Relaxed structures from a DFT study of the asymmetric 52.2° grain boundary (5 -11 3)/(-5 -9 7) (Σ31) in CsCl-type RhAl

They can include metastable forms and reference structures, such as a clean host or a free molecule. Learned potentials proposed many of the starting structures, and made any amorphous part.

A form of the boundary (131 Al and 131 Rh atoms), relaxed in r2SCAN:
262
Lattice="7.2959 0 -0.0051 1.216 15.1389 -0.0019 2.3429 4.7433 32.2306" pbc="T T T"
Al 4.256 7.569 0
Rh 3.044 12.338 0.135
Al 0.618 2.018 0.225
Rh 6.691 6.795 0.35
Al 5.469 11.556 0.491
Rh 3.047 1.226 0.588
Al 1.83 6.014 0.724
Rh 7.898 10.773 0.847
Al 5.478 0.438 0.948
Rh 4.266 5.238 1.071
Al 3.039 9.992 1.219
Rh 1.831 14.79 1.295
Al 6.704 4.461 1.429
Rh 5.472 9.217 1.566
Al 4.266 13.999 1.679
Rh 1.83 3.68 1.771
Al 7.909 8.438 1.945
Rh 6.693 13.214 2.029
Al 4.264 2.9 2.158
Rh 3.052 7.654 2.29
Al 1.835 12.418 2.389
Rh 6.697 2.116 2.453
Al 5.495 6.893 2.653
Al 1.848 1.324 2.847
Rh 4.263 11.642 2.766
Rh 7.924 6.112 2.993
Rh 4.288 0.522 3.189
Al 6.682 10.855 3.164
Al 3.055 5.324 3.391
Rh 1.825 10.081 3.473
Al 7.943 14.884 3.557
Rh 5.516 4.575 3.685
Al 4.251 9.302 3.888
Rh 3.052 14.076 3.901
Al 0.656 3.769 4.102
Rh 6.697 8.526 4.211
Rh 3.069 2.983 4.348
Al 5.463 13.292 4.339
Al 1.845 7.743 4.626
Rh 7.929 12.512 4.614
Al 5.561 2.237 4.727
Rh 4.317 6.966 4.944
Rh 0.63 1.41 5.019
Al 3.042 11.715 5.105
Al 6.757 6.218 5.38
Rh 5.457 10.922 5.416
Al 4.306 15.709 5.4
Rh 1.911 5.389 5.656
Rh 6.771 14.966 5.777
Al 7.908 10.157 5.894
Al 4.339 4.658 5.981
Rh 3.062 9.384 6.122
Al 1.884 14.173 6.237
Rh 6.766 3.913 6.319
Al 5.522 8.581 6.577
Rh 4.288 13.369 6.604
Rh 4.286 2.331 6.786
Rh 7.976 7.823 6.829
Al 6.665 12.593 6.757
Al 1.899 3.38 7.23
Al 6.8 1.707 7.312
Al 3.271 6.874 7.255
Rh 1.761 11.869 7.282
Rh 3.129 16.022 7.448
Rh 5.75 6.299 7.869
Al 5.679 15.114 7.936
Rh 6.554 10.29 8.129
Al 3.953 10.79 8.14
Rh 8.204 14.702 8.529
Al 4.844 3.977 8.575
Al 1.029 6.12 8.727
Rh 2.396 8.554 8.78
Al 7.264 12.533 9.186
Rh 3.531 1.836 9.32
Rh 7.301 3.803 9.264
Al 4.854 8.292 9.34
Al 3.485 14.602 9.386
Rh 3.534 5.969 9.772
Al 5.972 1.568 9.876
Rh 2.437 12.451 9.855
Al 8.423 10.273 9.957
Al 2.342 3.772 10.175
Rh 7.214 8.01 10.222
Rh 5.963 14.454 10.339
Al 6.013 5.758 10.469
Al 4.822 12.267 10.545
Rh 2.321 16.561 10.67
Rh 3.642 10.082 10.847
Rh 4.818 3.558 11.122
Al 2.368 7.831 11.119
Al 8.448 14.335 11.052
Rh 8.432 5.587 11.449
Al 6.035 9.862 11.547
Rh 7.228 12.092 11.534
Al 4.788 16.375 11.608
Al 7.233 3.34 11.834
Rh 3.582 14.151 11.943
Rh 4.816 7.636 11.964
Al 2.386 11.893 12.241
Al 3.583 5.414 12.293
Rh 7.223 16.226 12.39
Rh 8.432 9.672 12.521
Al 7.224 7.447 12.74
Rh 2.359 3.157 12.758
Al 6.021 13.968 12.778
Rh 4.809 11.71 13.079
Al 2.363 16.038 13.141
Rh 6.031 5.212 13.173
Al 3.594 9.478 13.299
Al 4.805 2.967 13.597
Rh 2.368 7.245 13.649
Rh 8.462 13.794 13.596
Al 7.245 11.522 13.937
Al 8.442 5.012 13.995
Rh 4.796 15.84 14.054
Rh 6.02 9.292 14.187
Rh 7.24 2.764 14.437
Al 3.592 13.578 14.4
Al 4.808 7.061 14.463
Rh 2.378 11.338 14.731
Rh 3.587 4.821 14.86
Al 7.246 15.646 14.866
Al 8.448 9.103 15.001
Al 2.367 2.57 15.275
Rh 7.243 6.867 15.323
Rh 6.019 13.394 15.25
Al 4.811 11.147 15.558
Al 6.025 4.627 15.677
Rh 2.379 15.457 15.696
Rh 3.586 8.911 15.827
Al 8.465 13.207 16.07
Rh 6.024 17.509 16.114
Al 2.367 6.673 16.163
Rh 7.247 10.969 16.405
Rh 8.453 4.423 16.537
Al 4.807 15.253 16.555
Al 6.021 8.733 16.675
Rh 3.589 13.013 16.909
Rh 4.813 6.486 16.982
Al 8.466 17.31 16.957
Al 2.385 10.777 17.232
Al 3.586 4.234 17.367
Rh 7.245 15.059 17.372
Rh 8.454 8.542 17.501
Al 7.24 6.302 17.832
Al 6.024 12.819 17.769
Rh 3.592 17.116 17.796
Rh 4.813 10.588 18.045
Rh 6.036 4.04 18.179
Al 2.39 14.868 18.237
Al 3.588 8.358 18.295
Rh 2.37 6.086 18.637
Rh 8.464 12.635 18.584
Al 6.027 16.913 18.635
Al 7.238 10.402 18.933
Al 8.469 3.842 19.092
Rh 4.801 14.668 19.059
Rh 6.023 8.17 19.153
Al 4.812 5.912 19.455
Al 3.608 12.433 19.492
Rh 8.473 16.723 19.474
Rh 2.401 10.208 19.712
Rh 3.609 3.654 19.842
Al 7.25 14.466 19.94
Al 8.446 7.987 19.991
Rh 7.25 5.729 20.29
Rh 6.016 12.244 20.269
Al 3.599 16.54 20.399
Al 6.045 3.505 20.625
Rh 3.604 7.788 20.698
Al 4.798 10.018 20.685
Rh 9.696 14.293 20.778
Al 8.465 12.049 21.114
Rh 6.014 16.322 21.11
Al 2.384 5.545 21.18
Rh 7.19 9.798 21.386
Rh 8.512 3.319 21.563
Al 6.01 7.613 21.687
Al 4.819 14.122 21.763
Rh 4.869 5.426 21.894
Rh 3.618 11.87 22.011
Al 8.49 16.108 22.057
Al 2.409 9.607 22.276
Rh 8.395 7.429 22.377
Al 4.86 18.312 22.356
Rh 7.299 13.911 22.461
Al 7.347 5.278 22.847
Al 5.978 11.588 22.893
Rh 7.301 18.044 22.913
Al 3.569 7.347 23.046
Rh 3.531 16.077 22.968
Rh 8.436 11.326 23.453
Al 9.804 13.76 23.506
Rh 2.628 5.178 23.704
Al 5.988 15.903 23.657
Al 6.88 9.09 24.093
Rh 4.278 9.59 24.103
Al 5.154 4.766 24.296
Rh 5.083 13.581 24.363
Rh 7.703 3.858 24.785
Al 4.032 18.174 24.921
Rh 9.072 8.011 24.95
Al 7.561 13.006 24.978
Al 8.933 16.5 25.002
Rh 2.857 12.057 25.403
Rh 6.547 17.549 25.447
Al 4.168 7.287 25.475
Rh 6.544 6.511 25.628
Al 5.31 11.299 25.655
Rh 4.067 15.967 25.913
Al 8.949 5.707 25.996
Rh 7.77 10.496 26.111
Al 2.924 9.723 26.339
Al 6.493 15.222 26.252
Rh 4.061 4.914 26.456
Rh 8.921 14.491 26.577
Al 6.526 4.171 26.832
Rh 5.375 8.958 26.816
Al 4.075 13.662 26.852
Al 7.79 8.165 27.128
Rh 10.203 18.47 27.213
Rh 6.516 12.914 27.288
Al 5.272 17.643 27.506
Rh 2.903 7.368 27.619
Al 8.987 12.137 27.606
Al 5.37 6.588 27.894
Rh 7.763 16.897 27.885
Rh 4.135 11.354 28.021
Al 10.176 16.111 28.13
Rh 7.781 5.804 28.331
Al 6.581 10.578 28.345
Rh 5.316 15.305 28.547
Al 2.889 4.996 28.676
Rh 9.008 9.799 28.759
Al 7.778 14.556 28.842
Rh 6.545 19.358 29.043
Al 4.151 9.025 29.069
Rh 2.908 13.768 29.24
Al 8.985 18.556 29.386
Rh 6.57 8.238 29.466
Al 5.337 12.987 29.58
Al 8.997 7.462 29.843
Rh 4.135 17.764 29.779
Rh 7.78 12.226 29.943
Al 6.568 16.98 30.074
Rh 4.14 6.666 30.204
Al 2.923 11.442 30.288
Rh 9.002 16.2 30.462
Al 6.566 5.881 30.554
Rh 5.361 10.663 30.667
Al 4.128 15.419 30.804
Rh 9.001 5.09 30.937
Al 7.793 9.888 31.014
Rh 6.566 14.642 31.162
Al 5.354 19.443 31.285
Rh 2.934 9.107 31.386
Al 9.002 13.866 31.509
Rh 7.785 18.654 31.644
Al 5.364 8.324 31.741
Rh 4.142 13.085 31.883
Al 10.214 17.862 32.008
Rh 7.788 7.542 32.098

A form of the boundary (125 Al and 125 Rh atoms), relaxed in r2SCAN:
250
Lattice="7.2959 0 0.0037 1.216 15.1389 -0.0044 0.4311 0.2458 30.7735" pbc="T T T"
Al 0.608 7.569 0
Al 4.28 2.014 0.173
Rh 6.684 12.345 0.207
Rh 3.038 6.794 0.32
Rh 6.709 1.218 0.552
Al 1.81 11.569 0.568
Al 5.486 6.004 0.679
Al 1.845 0.43 0.928
Rh 4.248 10.784 0.916
Rh 0.623 5.228 1.021
Al 6.69 10.013 1.276
Rh 5.483 14.787 1.301
Al 3.066 4.443 1.35
Rh 1.808 9.232 1.591
Rh 5.508 3.665 1.716
Al 7.906 13.991 1.756
Al 4.247 8.454 1.96
Al 0.652 2.866 2.07
Rh 3.044 13.211 2.075
Rh 6.7 7.659 2.292
Rh 3.071 2.11 2.392
Al 5.49 12.441 2.494
Al 1.824 6.882 2.629
Al 5.528 1.297 2.802
Rh 4.26 6.093 2.916
Rh 7.916 11.663 2.871
Rh 0.683 0.52 3.15
Al 6.714 5.327 3.317
Al 3.006 10.87 3.276
Rh 5.488 10.08 3.525
Rh 1.861 4.531 3.603
Al 4.332 14.855 3.574
Al 4.282 3.759 3.978
Al 7.919 9.333 3.976
Rh 6.726 14.109 3.99
Rh 2.993 8.506 4.168
Rh 6.793 2.978 4.306
Al 5.452 7.694 4.547
Al 1.846 13.289 4.563
Al 1.951 2.188 4.721
Rh 4.291 12.476 4.701
Rh 4.341 1.505 4.93
Rh 0.627 6.913 4.932
Al 6.872 0.708 5.325
Al 3.008 6.084 5.254
Al 6.731 11.768 5.285
Rh 5.519 5.287 5.516
Rh 1.808 10.92 5.633
Rh 3.236 14.995 5.737
Al 4.236 10.142 5.839
Al 0.714 4.555 5.91
Rh 6.613 9.246 6.136
Rh 3.191 3.828 6.277
Al 5.646 2.967 6.609
Rh 4.087 7.688 6.604
Al 1.767 8.593 6.755
Rh 6.283 15.009 6.781
Rh 0.955 2.238 7.002
Al 4.96 12.978 6.991
Al 6.528 6.794 7.136
Al 3.509 1.697 7.639
Al 1.406 14.811 7.55
Rh 1.605 6.147 7.734
Rh 7.462 12.588 7.768
Al 6.23 10.483 8.185
Al 4.037 5.806 8.401
Al 2.603 12.379 8.386
Rh 3.789 14.659 8.402
Al 7.475 4.009 8.476
Rh 5.26 8.26 8.737
Rh 6.16 1.647 8.761
Rh 1.432 10.231 8.861
Rh 2.631 3.704 9.131
Al 6.279 14.488 9.142
Al 7.653 8.016 9.274
Al 1.344 1.475 9.486
Rh 5.014 12.271 9.466
Rh 6.335 5.79 9.67
Al 3.825 10.064 9.686
Al 5.042 3.539 9.89
Rh 1.404 14.312 9.99
Rh 2.718 7.803 10.081
Al 7.509 12.076 10.226
Rh 3.812 1.282 10.386
Al 1.491 5.602 10.371
Rh 6.33 9.903 10.714
Al 3.846 14.156 10.793
Rh 7.48 3.323 10.876
Al 5.103 7.623 11.031
Rh 2.642 11.907 11.107
Al 6.258 1.075 11.201
Rh 3.886 5.374 11.266
Al 1.47 9.661 11.368
Al 2.636 3.149 11.614
Rh 6.284 13.961 11.624
Rh 7.545 7.44 11.821
Al 5.08 11.718 11.943
Rh 1.406 0.893 12.061
Al 6.304 5.196 12.134
Rh 3.873 9.487 12.305
Al 1.431 13.766 12.434
Rh 5.069 2.948 12.513
Al 2.665 7.243 12.567
Rh 7.53 11.539 12.799
Al 3.851 0.708 12.861
Rh 1.442 5 12.967
Al 6.318 9.293 13.142
Al 7.504 2.755 13.346
Rh 3.866 13.585 13.275
Rh 5.089 7.041 13.485
Al 2.654 11.336 13.594
Rh 6.29 0.503 13.728
Al 3.864 4.807 13.78
Rh 1.445 9.098 13.962
Al 6.307 13.386 14.102
Rh 2.644 2.564 14.171
Al 7.528 6.856 14.307
Al 1.433 0.315 14.548
Rh 5.088 11.149 14.465
Rh 6.3 4.615 14.655
Al 3.87 8.908 14.785
Rh 1.446 13.199 14.931
Al 5.079 2.37 15
Rh 2.659 6.663 15.127
Al 7.525 10.949 15.292
Rh 5.087 15.257 15.382
Al 1.433 4.426 15.482
Rh 6.299 8.712 15.646
Rh 7.513 2.175 15.843
Al 3.88 13.004 15.773
Al 5.089 6.467 15.989
Rh 2.658 10.76 16.118
Al 7.526 15.059 16.225
Rh 3.871 4.225 16.309
Al 1.431 8.518 16.467
Rh 6.315 12.81 16.602
Al 2.652 1.989 16.672
Rh 7.513 6.276 16.811
Al 5.095 10.567 16.994
Rh 2.669 14.871 17.046
Al 6.305 4.039 17.18
Rh 3.869 8.334 17.288
Al 1.455 12.62 17.427
Rh 5.092 1.789 17.499
Al 2.641 6.082 17.632
Rh 7.516 10.374 17.807
Al 5.108 14.667 17.912
Rh 1.429 3.835 17.975
Al 6.293 8.131 18.206
Al 7.528 1.609 18.34
Rh 3.89 12.427 18.26
Rh 5.086 5.887 18.468
Al 2.655 10.178 18.64
Rh 7.553 14.481 18.712
Al 3.879 3.657 18.83
Rh 1.413 7.934 18.953
Rh 2.675 1.413 19.149
Al 6.323 12.226 19.159
Al 7.488 5.713 19.405
Rh 5.073 10 19.507
Al 2.701 14.299 19.572
Rh 6.317 3.467 19.666
Al 3.856 7.751 19.742
Rh 1.479 12.051 19.897
Al 5.112 1.218 19.981
Rh 2.628 5.471 20.06
Al 7.467 9.772 20.403
Rh 5.146 14.092 20.388
Al 1.45 3.298 20.547
Rh 6.241 7.572 20.692
Rh 7.555 1.062 20.783
Al 3.917 11.836 20.884
Al 5.134 5.31 21.087
Rh 2.623 9.584 21.103
Rh 3.945 3.104 21.308
Al 7.615 13.9 21.287
Al 1.306 7.358 21.5
Al 2.68 0.887 21.631
Rh 6.327 11.671 21.642
Rh 7.527 5.144 21.913
Rh 3.699 7.114 22.037
Rh 2.798 13.727 22.012
Al 1.483 11.366 22.298
Rh 5.17 0.716 22.371
Al 6.356 2.995 22.388
Al 4.922 9.569 22.373
Al 2.728 4.892 22.589
Rh 1.497 2.786 23.005
Rh 7.354 9.228 23.039
Al 5.449 13.677 23.134
Al 7.553 0.563 23.223
Al 2.431 8.58 23.638
Al 3.999 2.396 23.783
Rh 8.003 13.136 23.771
Rh 2.676 0.365 23.992
Al 7.192 6.781 24.018
Rh 4.871 7.687 24.169
Al 3.313 12.407 24.164
Rh 5.768 11.547 24.496
Rh 2.345 6.128 24.637
Al 4.723 5.233 24.934
Al 8.245 10.819 24.864
Rh 5.723 0.38 25.037
Rh 7.151 4.454 25.14
Rh 3.44 10.087 25.257
Al 2.087 14.666 25.448
Al 2.228 3.607 25.488
Al 5.951 9.291 25.519
Rh 1.036 8.461 25.837
Rh 4.618 13.869 25.843
Rh 4.667 2.899 26.072
Al 7.008 13.186 26.053
Al 7.113 2.085 26.21
Al 3.507 7.68 26.227
Rh 2.166 12.396 26.468
Rh 5.965 6.869 26.606
Rh 2.233 1.266 26.784
Al 1.04 6.041 26.798
Al 4.677 11.615 26.795
Al 4.627 0.52 27.199
Rh 3.47 5.294 27.248
Rh 7.097 10.844 27.17
Al 5.952 4.504 27.497
Al 2.245 10.047 27.456
Rh 8.276 14.855 27.623
Rh 1.043 3.711 27.903
Rh 4.699 9.282 27.858
Al 3.431 14.077 27.971
Al 7.135 8.492 28.144
Al 3.469 2.934 28.279
Rh 5.888 13.265 28.381
Rh 2.258 7.715 28.481
Rh 5.914 2.163 28.698
Al 8.307 12.508 28.703
Al 4.712 6.92 28.813
Al 1.053 1.384 29.017
Rh 3.451 11.709 29.057
Rh 7.151 6.142 29.183
Al 5.893 10.931 29.423
Rh 3.476 0.588 29.472
Al 2.268 5.362 29.497
Rh 8.336 10.147 29.753
Al 7.114 14.944 29.845
Rh 4.711 4.591 29.858
Al 3.472 9.37 30.094
Al 7.149 3.805 30.206
Rh 2.25 14.156 30.222
Rh 5.921 8.581 30.454
Rh 2.274 3.029 30.567
Al 4.678 13.36 30.6
